Relaxed structures from a DFT study of SiHCl3 adsorbed on fluorinated wurtzite ZnO(10-10), with 11.9 F per nm²

They can include metastable forms and reference structures, such as a clean host or a free molecule. Learned potentials proposed many of the starting structures, and made any amorphous part.

A slab (Cl3F32HO48SiZn64), relaxed in r2SCAN+rVV10 with the first 72 atoms held:
149
Lattice="12.9027 0 0 0 10.3924 0 0 0 34" pbc="T T F"
F 0.228 5.084 5
F 6.679 5.086 5.002
F 0.231 10.291 5
F 6.679 10.28 5.001
F 3.348 4.795 5.56
F 9.8 4.792 5.567
F 3.35 9.99 5.565
F 9.803 9.985 5.575
Zn 5.143 0.086 6.165
Zn 11.598 0.092 6.163
Zn 5.142 5.278 6.165
Zn 11.596 5.282 6.166
Zn 1.609 5.006 6.352
Zn 8.059 5.004 6.354
Zn 1.609 10.204 6.354
Zn 8.057 10.197 6.355
O 4.894 1.881 6.752
O 11.345 1.885 6.753
O 4.891 7.072 6.755
O 11.343 7.074 6.755
F 1.657 1.815 6.924
F 8.106 1.809 6.923
F 1.655 7.01 6.924
F 8.105 7.008 6.924
Zn 6.365 2.623 7.646
Zn 12.816 2.628 7.646
O 0.067 4.546 7.565
O 6.515 4.541 7.564
Zn 6.362 7.818 7.645
Zn 12.815 7.821 7.645
O 0.065 9.74 7.562
O 6.511 9.736 7.564
Zn 3.394 2.386 7.68
Zn 9.843 2.387 7.68
Zn 3.392 7.582 7.68
Zn 9.842 7.583 7.68
F 2.96 4.326 7.984
F 9.396 4.321 7.989
F 2.952 9.521 7.987
F 9.393 9.515 7.994
Zn 0.012 5.168 9.414
Zn 6.463 5.165 9.413
Zn 0.011 10.362 9.412
Zn 6.462 10.361 9.413
O 0.015 1.943 9.505
O 6.466 1.941 9.506
O 0.015 7.141 9.506
O 6.466 7.138 9.506
O 3.229 1.921 9.574
O 9.68 1.92 9.573
O 3.228 7.118 9.574
O 9.68 7.115 9.574
Zn 3.212 5.186 9.766
Zn 9.664 5.185 9.766
Zn 3.213 10.382 9.767
Zn 9.664 10.382 9.767
Zn 1.595 2.583 10.441
Zn 4.875 2.57 10.447
Zn 8.046 2.583 10.441
Zn 11.327 2.569 10.447
Zn 1.595 7.781 10.441
Zn 4.876 7.765 10.447
Zn 8.047 7.78 10.441
Zn 11.326 7.766 10.447
O 1.552 4.545 10.519
O 4.884 4.542 10.481
O 8.002 4.544 10.52
O 11.336 4.541 10.481
O 1.551 9.742 10.519
O 4.884 9.737 10.481
O 8.002 9.741 10.52
O 11.336 9.738 10.481
O 1.548 1.963 12.317
O 4.89 1.962 12.347
O 8.002 1.968 12.311
Zn 4.901 5.175 12.347
Zn 11.364 5.174 12.348
O 11.348 7.148 12.344
O 1.547 7.152 12.31
O 4.895 7.151 12.343
O 8.002 7.163 12.31
Zn 4.909 10.38 12.34
Zn 11.35 10.373 12.345
Zn 8.011 0.005 12.371
O 11.348 1.957 12.351
Zn 1.569 5.188 12.38
Zn 8.024 5.2 12.371
Zn 1.568 10.391 12.373
Zn 9.669 2.607 13.048
Zn 3.213 7.794 13.045
Zn 3.212 2.595 13.068
Zn 9.672 7.797 13.05
O 3.237 4.535 13.216
O 9.688 4.545 13.207
O 3.243 9.734 13.186
O 9.674 9.737 13.191
O 0.011 4.534 13.337
O 6.464 4.557 13.331
O 0.004 9.749 13.32
O 6.457 9.762 13.347
Zn 0.018 2.565 13.448
Zn 6.467 2.587 13.421
Zn 0.016 7.779 13.433
Zn 6.467 7.792 13.415
F 2.948 1.726 14.849
F 9.411 1.75 14.832
F 2.977 6.947 14.831
F 9.418 6.951 14.837
Zn 3.405 5.001 15.11
Zn 9.854 5.005 15.099
Zn 3.406 10.173 15.08
Zn 9.822 10.191 15.084
Zn 12.809 0.034 15.183
Zn 6.345 0.053 15.205
Zn 12.817 5.217 15.192
Zn 6.383 5.271 15.17
O 0.072 1.947 15.316
O 6.518 1.972 15.273
O 0.066 7.13 15.272
O 6.527 7.186 15.268
F 1.656 9.534 15.736
F 1.672 4.422 15.87
F 8.12 4.436 15.873
F 8.104 9.649 15.904
O 11.316 9.63 15.98
O 11.325 4.492 16.066
O 4.905 4.557 16.07
O 4.866 9.696 16.082
Zn 1.624 2.427 16.509
Zn 8.073 2.44 16.458
Zn 1.603 7.607 16.477
Zn 8.058 7.644 16.48
Zn 11.594 2.711 16.684
Zn 5.18 2.768 16.655
Zn 5.13 7.896 16.657
Zn 11.582 7.873 16.651
F 9.799 2.222 17.265
F 3.386 2.352 17.258
F 3.34 7.406 17.268
F 9.787 7.418 17.277
F 6.709 2.565 17.827
F 0.21 7.701 17.829
F 6.668 7.734 17.827
F 0.245 2.686 17.858
Cl 1.915 0.043 18.61
Cl 11.498 0.168 19.014
Si 0.392 0.342 19.949
H 0.529 1.676 20.534
Cl 0.537 9.315 21.384

A slab (Cl3F32HO48SiZn64), relaxed in r2SCAN+rVV10 with the first 72 atoms held:
149
Lattice="12.9027 0 0 0 10.3924 0 0 0 34" pbc="T T F"
F 0.228 5.084 5
F 6.679 5.086 5.002
F 0.231 10.291 5
F 6.679 10.28 5.001
F 3.348 4.795 5.56
F 9.8 4.792 5.567
F 3.35 9.99 5.565
F 9.803 9.985 5.575
Zn 5.143 0.086 6.165
Zn 11.598 0.092 6.163
Zn 5.142 5.278 6.165
Zn 11.596 5.282 6.166
Zn 1.609 5.006 6.352
Zn 8.059 5.004 6.354
Zn 1.609 10.204 6.354
Zn 8.057 10.197 6.355
O 4.894 1.881 6.752
O 11.345 1.885 6.753
O 4.891 7.072 6.755
O 11.343 7.074 6.755
F 1.657 1.815 6.924
F 8.106 1.809 6.923
F 1.655 7.01 6.924
F 8.105 7.008 6.924
Zn 6.365 2.623 7.646
Zn 12.816 2.628 7.646
O 0.067 4.546 7.565
O 6.515 4.541 7.564
Zn 6.362 7.818 7.645
Zn 12.815 7.821 7.645
O 0.065 9.74 7.562
O 6.511 9.736 7.564
Zn 3.394 2.386 7.68
Zn 9.843 2.387 7.68
Zn 3.392 7.582 7.68
Zn 9.842 7.583 7.68
F 2.96 4.326 7.984
F 9.396 4.321 7.989
F 2.952 9.521 7.987
F 9.393 9.515 7.994
Zn 0.012 5.168 9.414
Zn 6.463 5.165 9.413
Zn 0.011 10.362 9.412
Zn 6.462 10.361 9.413
O 0.015 1.943 9.505
O 6.466 1.941 9.506
O 0.015 7.141 9.506
O 6.466 7.138 9.506
O 3.229 1.921 9.574
O 9.68 1.92 9.573
O 3.228 7.118 9.574
O 9.68 7.115 9.574
Zn 3.212 5.186 9.766
Zn 9.664 5.185 9.766
Zn 3.213 10.382 9.767
Zn 9.664 10.382 9.767
Zn 1.595 2.583 10.441
Zn 4.875 2.57 10.447
Zn 8.046 2.583 10.441
Zn 11.327 2.569 10.447
Zn 1.595 7.781 10.441
Zn 4.876 7.765 10.447
Zn 8.047 7.78 10.441
Zn 11.326 7.766 10.447
O 1.552 4.545 10.519
O 4.884 4.542 10.481
O 8.002 4.544 10.52
O 11.336 4.541 10.481
O 1.551 9.742 10.519
O 4.884 9.737 10.481
O 8.002 9.741 10.52
O 11.336 9.738 10.481
O 1.547 1.958 12.312
O 4.895 1.954 12.342
O 8.003 1.965 12.311
O 11.348 1.953 12.346
Zn 4.909 5.183 12.341
Zn 11.35 5.176 12.345
O 1.548 7.16 12.315
O 4.891 7.157 12.347
O 8 7.164 12.31
O 11.347 7.153 12.35
Zn 4.902 10.371 12.347
Zn 11.363 10.371 12.348
Zn 8.022 0.003 12.372
Zn 1.57 5.195 12.373
Zn 8.008 5.201 12.37
Zn 1.569 10.386 12.379
Zn 3.214 2.6 13.046
Zn 9.669 7.803 13.045
Zn 9.672 2.602 13.051
Zn 3.213 7.793 13.064
O 3.243 4.538 13.19
O 9.672 4.541 13.188
O 3.237 9.732 13.215
O 9.688 9.74 13.207
O 0.006 4.551 13.317
O 6.456 4.562 13.346
O 0.01 9.733 13.338
O 6.463 9.751 13.333
Zn 0.017 2.583 13.437
Zn 6.467 2.591 13.417
Zn 0.018 7.763 13.445
Zn 6.467 7.782 13.424
F 2.981 1.75 14.831
F 9.415 1.752 14.837
F 2.948 6.926 14.844
F 9.405 6.949 14.831
Zn 3.405 4.984 15.084
Zn 9.817 5 15.081
Zn 3.407 10.195 15.108
Zn 9.853 10.198 15.098
Zn 12.818 0.018 15.195
Zn 6.38 0.065 15.177
Zn 6.345 5.245 15.204
Zn 12.807 5.237 15.177
O 0.071 1.933 15.279
O 6.526 1.981 15.269
O 0.073 7.147 15.31
O 6.52 7.162 15.274
F 1.654 4.347 15.742
F 8.104 4.447 15.903
F 1.675 9.618 15.872
F 8.121 9.625 15.877
O 11.316 4.428 15.961
O 4.866 4.495 16.08
O 4.901 9.737 16.071
O 11.324 9.691 16.07
Zn 1.61 2.418 16.472
Zn 8.061 2.443 16.479
Zn 1.624 7.624 16.511
Zn 8.077 7.629 16.463
Zn 11.583 2.68 16.646
Zn 5.131 2.697 16.657
Zn 5.176 7.948 16.657
Zn 11.599 7.91 16.691
F 3.343 2.2 17.269
F 9.791 2.218 17.276
F 9.808 7.395 17.265
F 3.385 7.502 17.258
F 0.218 2.533 17.834
F 6.671 2.536 17.826
F 6.709 7.755 17.826
F 0.249 7.872 17.851
Cl 1.975 5.17 18.666
Cl 11.543 5.232 19.006
Si 0.411 4.963 19.97
H 0.457 3.625 20.56
Cl 0.602 6.375 21.409

A slab (Cl3F32HO48SiZn64), relaxed in r2SCAN+rVV10 with the first 72 atoms held:
149
Lattice="12.9027 0 0 0 10.3924 0 0 0 34" pbc="T T F"
F 0.228 5.084 5
F 6.679 5.086 5.002
F 0.231 10.291 5
F 6.679 10.28 5.001
F 3.348 4.795 5.56
F 9.8 4.792 5.567
F 3.35 9.99 5.565
F 9.803 9.985 5.575
Zn 5.143 0.086 6.165
Zn 11.598 0.092 6.163
Zn 5.142 5.278 6.165
Zn 11.596 5.282 6.166
Zn 1.609 5.006 6.352
Zn 8.059 5.004 6.354
Zn 1.609 10.204 6.354
Zn 8.057 10.197 6.355
O 4.894 1.881 6.752
O 11.345 1.885 6.753
O 4.891 7.072 6.755
O 11.343 7.074 6.755
F 1.657 1.815 6.924
F 8.106 1.809 6.923
F 1.655 7.01 6.924
F 8.105 7.008 6.924
Zn 6.365 2.623 7.646
Zn 12.816 2.628 7.646
O 0.067 4.546 7.565
O 6.515 4.541 7.564
Zn 6.362 7.818 7.645
Zn 12.815 7.821 7.645
O 0.065 9.74 7.562
O 6.511 9.736 7.564
Zn 3.394 2.386 7.68
Zn 9.843 2.387 7.68
Zn 3.392 7.582 7.68
Zn 9.842 7.583 7.68
F 2.96 4.326 7.984
F 9.396 4.321 7.989
F 2.952 9.521 7.987
F 9.393 9.515 7.994
Zn 0.012 5.168 9.414
Zn 6.463 5.165 9.413
Zn 0.011 10.362 9.412
Zn 6.462 10.361 9.413
O 0.015 1.943 9.505
O 6.466 1.941 9.506
O 0.015 7.141 9.506
O 6.466 7.138 9.506
O 3.229 1.921 9.574
O 9.68 1.92 9.573
O 3.228 7.118 9.574
O 9.68 7.115 9.574
Zn 3.212 5.186 9.766
Zn 9.664 5.185 9.766
Zn 3.213 10.382 9.767
Zn 9.664 10.382 9.767
Zn 1.595 2.583 10.441
Zn 4.875 2.57 10.447
Zn 8.046 2.583 10.441
Zn 11.327 2.569 10.447
Zn 1.595 7.781 10.441
Zn 4.876 7.765 10.447
Zn 8.047 7.78 10.441
Zn 11.326 7.766 10.447
O 1.552 4.545 10.519
O 4.884 4.542 10.481
O 8.002 4.544 10.52
O 11.336 4.541 10.481
O 1.551 9.742 10.519
O 4.884 9.737 10.481
O 8.002 9.741 10.52
O 11.336 9.738 10.481
O 1.55 1.962 12.315
O 4.893 1.958 12.349
O 8.002 1.967 12.312
O 11.345 1.959 12.348
Zn 4.903 5.174 12.348
Zn 11.361 5.175 12.346
O 11.345 7.149 12.34
O 1.551 7.154 12.308
O 4.895 7.15 12.346
O 8 7.162 12.311
Zn 4.91 10.375 12.343
Zn 11.347 10.377 12.343
Zn 8.022 0.003 12.374
Zn 1.573 5.19 12.378
Zn 8.018 5.199 12.372
Zn 1.562 10.39 12.373
Zn 9.669 7.803 13.043
Zn 3.215 2.592 13.066
Zn 9.668 2.608 13.051
Zn 3.216 7.798 13.05
O 3.238 4.531 13.213
O 9.686 4.546 13.203
O 3.236 9.737 13.185
O 9.684 9.74 13.213
O 0.011 4.539 13.332
O 6.462 4.552 13.336
O 12.9 9.749 13.325
O 6.465 9.754 13.335
Zn 0.018 2.571 13.438
Zn 6.468 2.582 13.429
Zn 0.017 7.779 13.42
Zn 6.466 7.784 13.426
F 9.416 1.748 14.834
F 2.961 6.935 14.829
F 9.425 6.965 14.832
F 2.951 1.738 14.859
Zn 3.404 4.992 15.107
Zn 9.85 5.019 15.091
Zn 3.387 10.181 15.083
Zn 9.847 10.189 15.11
Zn 6.36 0.047 15.191
Zn 12.798 0.034 15.184
Zn 12.817 5.226 15.185
Zn 6.373 5.252 15.184
O 0.068 1.949 15.297
O 6.526 1.963 15.284
O 0.058 7.141 15.259
O 6.53 7.166 15.277
F 1.645 9.539 15.748
F 1.669 4.423 15.869
F 8.124 4.434 15.868
F 8.113 9.639 15.896
O 4.872 9.666 16.02
O 4.894 4.521 16.069
O 11.322 4.508 16.057
O 11.327 9.674 16.067
Zn 1.612 2.428 16.501
Zn 8.091 2.441 16.461
Zn 1.607 7.6 16.467
Zn 8.06 7.638 16.48
Zn 11.582 7.873 16.64
Zn 5.181 2.738 16.672
Zn 11.593 2.726 16.661
Zn 5.133 7.9 16.67
F 9.818 2.204 17.267
F 3.373 2.312 17.283
F 3.345 7.396 17.265
F 9.791 7.405 17.267
F 6.733 2.622 17.826
F 0.232 2.688 17.833
F 0.214 7.679 17.811
F 6.676 7.757 17.832
Cl 1.732 10.358 18.657
Cl 5.013 0.179 19.183
Si 3.185 0.707 19.896
H 3.063 2.162 19.987
Cl 2.922 10.266 21.723

A slab (Cl3F32HO48SiZn64), relaxed in r2SCAN+rVV10 with the first 72 atoms held:
149
Lattice="12.9027 0 0 0 10.3924 0 0 0 34" pbc="T T F"
F 0.228 5.084 5
F 6.679 5.086 5.002
F 0.231 10.291 5
F 6.679 10.28 5.001
F 3.348 4.795 5.56
F 9.8 4.792 5.567
F 3.35 9.99 5.565
F 9.803 9.985 5.575
Zn 5.143 0.086 6.165
Zn 11.598 0.092 6.163
Zn 5.142 5.278 6.165
Zn 11.596 5.282 6.166
Zn 1.609 5.006 6.352
Zn 8.059 5.004 6.354
Zn 1.609 10.204 6.354
Zn 8.057 10.197 6.355
O 4.894 1.881 6.752
O 11.345 1.885 6.753
O 4.891 7.072 6.755
O 11.343 7.074 6.755
F 1.657 1.815 6.924
F 8.106 1.809 6.923
F 1.655 7.01 6.924
F 8.105 7.008 6.924
Zn 6.365 2.623 7.646
Zn 12.816 2.628 7.646
O 0.067 4.546 7.565
O 6.515 4.541 7.564
Zn 6.362 7.818 7.645
Zn 12.815 7.821 7.645
O 0.065 9.74 7.562
O 6.511 9.736 7.564
Zn 3.394 2.386 7.68
Zn 9.843 2.387 7.68
Zn 3.392 7.582 7.68
Zn 9.842 7.583 7.68
F 2.96 4.326 7.984
F 9.396 4.321 7.989
F 2.952 9.521 7.987
F 9.393 9.515 7.994
Zn 0.012 5.168 9.414
Zn 6.463 5.165 9.413
Zn 0.011 10.362 9.412
Zn 6.462 10.361 9.413
O 0.015 1.943 9.505
O 6.466 1.941 9.506
O 0.015 7.141 9.506
O 6.466 7.138 9.506
O 3.229 1.921 9.574
O 9.68 1.92 9.573
O 3.228 7.118 9.574
O 9.68 7.115 9.574
Zn 3.212 5.186 9.766
Zn 9.664 5.185 9.766
Zn 3.213 10.382 9.767
Zn 9.664 10.382 9.767
Zn 1.595 2.583 10.441
Zn 4.875 2.57 10.447
Zn 8.046 2.583 10.441
Zn 11.327 2.569 10.447
Zn 1.595 7.781 10.441
Zn 4.876 7.765 10.447
Zn 8.047 7.78 10.441
Zn 11.326 7.766 10.447
O 1.552 4.545 10.519
O 4.884 4.542 10.481
O 8.002 4.544 10.52
O 11.336 4.541 10.481
O 1.551 9.742 10.519
O 4.884 9.737 10.481
O 8.002 9.741 10.52
O 11.336 9.738 10.481
Zn 4.845 0.03 12.332
O 1.561 1.96 12.331
O 7.983 1.961 12.309
O 11.326 1.955 12.339
Zn 4.923 5.167 12.337
Zn 8.07 5.244 12.338
Zn 11.358 5.191 12.325
O 1.573 7.092 12.331
O 4.957 7.141 12.312
O 8.014 7.205 12.326
O 11.316 7.155 12.313
Zn 11.335 10.381 12.348
Zn 7.985 0.003 12.373
O 4.832 1.996 12.384
Zn 1.608 5.109 12.409
Zn 1.574 10.388 12.392
Zn 9.66 2.62 13.028
Zn 3.249 7.682 13.018
Zn 9.687 7.834 13.079
O 3.246 9.643 13.146
Zn 3.153 2.591 13.24
O 9.693 4.554 13.196
O 9.642 9.771 13.231
O 6.515 4.526 13.255
O 3.328 4.585 13.277
O 12.879 4.551 13.289
O 12.894 9.685 13.268
Zn 6.45 2.572 13.403
Zn 0.001 7.721 13.395
Zn 6.458 7.873 13.377
O 6.393 9.856 13.421
Zn 0.009 2.567 13.474
F 9.298 1.785 14.82
F 3.011 1.338 14.906
F 1.701 3.538 14.892
F 9.553 6.982 14.865
Zn 6.575 5.357 14.962
F 3.592 7.572 14.989
Zn 10.008 5.036 15.06
Zn 3.352 9.723 15.078
Zn 9.74 10.243 15.13
Zn 12.685 10.21 15.149
Zn 6.326 0.197 15.222
O 12.815 1.718 15.235
Zn 0.036 5.203 15.177
O 12.762 7.166 15.236
O 6.588 7.27 15.207
O 6.489 2.124 15.342
Zn 3.298 4.76 15.269
F 8.22 4.53 15.78
F 1.556 9.393 15.806
O 11.437 4.434 16.029
F 7.987 9.743 15.999
O 5.019 5.039 16.053
O 11.17 9.637 16.089
F 1.791 5.612 16.166
Zn 1.631 2.138 16.31
Zn 8.17 2.578 16.44
O 4.821 9.97 16.359
Zn 7.97 7.677 16.516
Zn 11.653 2.627 16.598
Zn 5.051 6.977 16.636
Zn 11.362 7.804 16.57
Zn 5.353 3.205 16.674
Zn 1.342 7.505 16.652
F 3.389 3.097 16.78
F 9.861 2.188 17.247
F 9.625 7.404 17.358
F 0.367 2.557 17.704
Si 4.592 0.241 17.829
H 5.154 1.605 17.842
F 6.912 3.125 17.807
F 6.585 7.275 17.805
F 12.788 7.668 17.885
Cl 3.267 7.495 17.953
Cl 2.588 0.486 18.234
Cl 5.526 9.702 19.34

A slab (Cl3F32HO48SiZn64), relaxed in r2SCAN+rVV10 with the first 72 atoms held:
149
Lattice="12.9027 0 0 0 10.3924 0 0 0 34" pbc="T T F"
F 0.228 5.084 5
F 6.679 5.086 5.002
F 0.231 10.291 5
F 6.679 10.28 5.001
F 3.348 4.795 5.56
F 9.8 4.792 5.567
F 3.35 9.99 5.565
F 9.803 9.985 5.575
Zn 5.143 0.086 6.165
Zn 11.598 0.092 6.163
Zn 5.142 5.278 6.165
Zn 11.596 5.282 6.166
Zn 1.609 5.006 6.352
Zn 8.059 5.004 6.354
Zn 1.609 10.204 6.354
Zn 8.057 10.197 6.355
O 4.894 1.881 6.752
O 11.345 1.885 6.753
O 4.891 7.072 6.755
O 11.343 7.074 6.755
F 1.657 1.815 6.924
F 8.106 1.809 6.923
F 1.655 7.01 6.924
F 8.105 7.008 6.924
Zn 6.365 2.623 7.646
Zn 12.816 2.628 7.646
O 0.067 4.546 7.565
O 6.515 4.541 7.564
Zn 6.362 7.818 7.645
Zn 12.815 7.821 7.645
O 0.065 9.74 7.562
O 6.511 9.736 7.564
Zn 3.394 2.386 7.68
Zn 9.843 2.387 7.68
Zn 3.392 7.582 7.68
Zn 9.842 7.583 7.68
F 2.96 4.326 7.984
F 9.396 4.321 7.989
F 2.952 9.521 7.987
F 9.393 9.515 7.994
Zn 0.012 5.168 9.414
Zn 6.463 5.165 9.413
Zn 0.011 10.362 9.412
Zn 6.462 10.361 9.413
O 0.015 1.943 9.505
O 6.466 1.941 9.506
O 0.015 7.141 9.506
O 6.466 7.138 9.506
O 3.229 1.921 9.574
O 9.68 1.92 9.573
O 3.228 7.118 9.574
O 9.68 7.115 9.574
Zn 3.212 5.186 9.766
Zn 9.664 5.185 9.766
Zn 3.213 10.382 9.767
Zn 9.664 10.382 9.767
Zn 1.595 2.583 10.441
Zn 4.875 2.57 10.447
Zn 8.046 2.583 10.441
Zn 11.327 2.569 10.447
Zn 1.595 7.781 10.441
Zn 4.876 7.765 10.447
Zn 8.047 7.78 10.441
Zn 11.326 7.766 10.447
O 1.552 4.545 10.519
O 4.884 4.542 10.481
O 8.002 4.544 10.52
O 11.336 4.541 10.481
O 1.551 9.742 10.519
O 4.884 9.737 10.481
O 8.002 9.741 10.52
O 11.336 9.738 10.481
O 1.601 1.933 12.284
O 8.002 1.932 12.31
O 11.361 1.935 12.312
O 4.899 1.958 12.325
Zn 11.318 5.241 12.318
O 4.898 7.124 12.343
O 1.536 7.151 12.314
O 11.312 7.203 12.346
Zn 4.909 10.385 12.33
Zn 4.887 5.148 12.352
Zn 1.559 5.189 12.366
Zn 8.006 5.222 12.363
O 8.048 7.191 12.359
Zn 1.538 10.364 12.385
Zn 8.039 10.355 12.409
Zn 11.322 10.351 12.373
Zn 9.679 2.56 13.003
Zn 3.22 7.79 13.029
Zn 3.229 2.561 13.096
Zn 9.67 7.912 13.147
O 3.206 4.512 13.2
O 9.681 4.519 13.155
O 3.24 9.726 13.153
Zn 0.04 2.575 13.327
O 6.465 4.514 13.31
O 12.861 4.556 13.297
O 6.44 9.728 13.317
Zn 6.464 2.536 13.423
Zn 0.008 7.764 13.421
Zn 6.458 7.766 13.447
O 12.878 9.725 13.353
O 9.697 9.848 13.39
F 9.859 6.839 14.844
F 2.929 6.938 14.809
F 3.3 1.725 14.904
F 9.559 2.114 14.908
Zn 9.744 4.821 15.029
O 0.308 2.003 15.112
Zn 3.318 4.994 15.088
Zn 3.426 10.114 15.051
Zn 12.84 0.143 15.187
Zn 12.831 5.066 15.155
Zn 6.287 5.153 15.16
Zn 6.352 10.355 15.208
O 6.396 1.892 15.263
O 12.864 7.004 15.27
O 6.473 7.055 15.272
Zn 9.717 0.078 15.373
F 1.665 9.392 15.547
F 8.061 9.282 15.574
F 8.054 4.364 15.879
F 1.625 4.451 15.927
O 4.792 4.488 16.048
O 11.256 4.425 16.134
O 4.864 9.567 16.054
O 11.338 9.701 16.093
Zn 11.32 7.749 16.267
Zn 1.47 7.609 16.429
Zn 1.532 2.254 16.521
Zn 7.812 2.389 16.599
Zn 4.929 2.657 16.564
Zn 7.892 7.554 16.569
Zn 4.989 7.768 16.644
H 11.215 1.933 16.899
F 8.86 0.872 16.975
Si 11.241 3.322 17.334
F 3.162 7.346 17.27
F 9.665 7.392 17.255
F 0.718 0.607 17.369
F 3.194 2.318 17.39
F 12.877 8.126 17.687
F 6.393 2.669 17.848
F 6.48 7.569 17.869
Zn 12.036 10.012 17.971
Cl 0.049 3.613 18.434
Cl 9.574 3.668 18.463
Cl 11.039 0.216 19.724
